Relaxed crystal structures

Hf2(CN2)N2 (P-3m1), relaxed in r2SCAN:
{"group": "P-3m1", "cell": {"a": 3.515, "c": 8.04}, "sites": [["Hf", "2d", "1/3", "2/3", 0.3358], ["C", "1a", 0, 0, 0], ["N", "2c", 0, 0, 0.1524], ["N", "2d", "1/3", "2/3", 0.6057]]}

Al2CS (R-3m), relaxed in r2SCAN:
{"group": "R-3m", "cell": {"a": 3.498, "c": 35.965}, "sites": [["Al", "6c", 0, 0, 0.3086], ["Al", "6c", 0, 0, 0.4206], ["C", "6c", 0, 0, 0.3672], ["S", "6c", 0, 0, 0.2161]]}

Al2(CN2)C (P-4m2), relaxed in r2SCAN:
{"group": "P-4m2", "cell": {"a": 3.274, "c": 6.844}, "sites": [["Al", "2g", 0, 0.5, 0.1469], ["C", "1a", 0, 0, 0], ["C", "1c", 0.5, 0.5, 0.5], ["N", "2f", 0.5, 0.5, 0.3212]]}
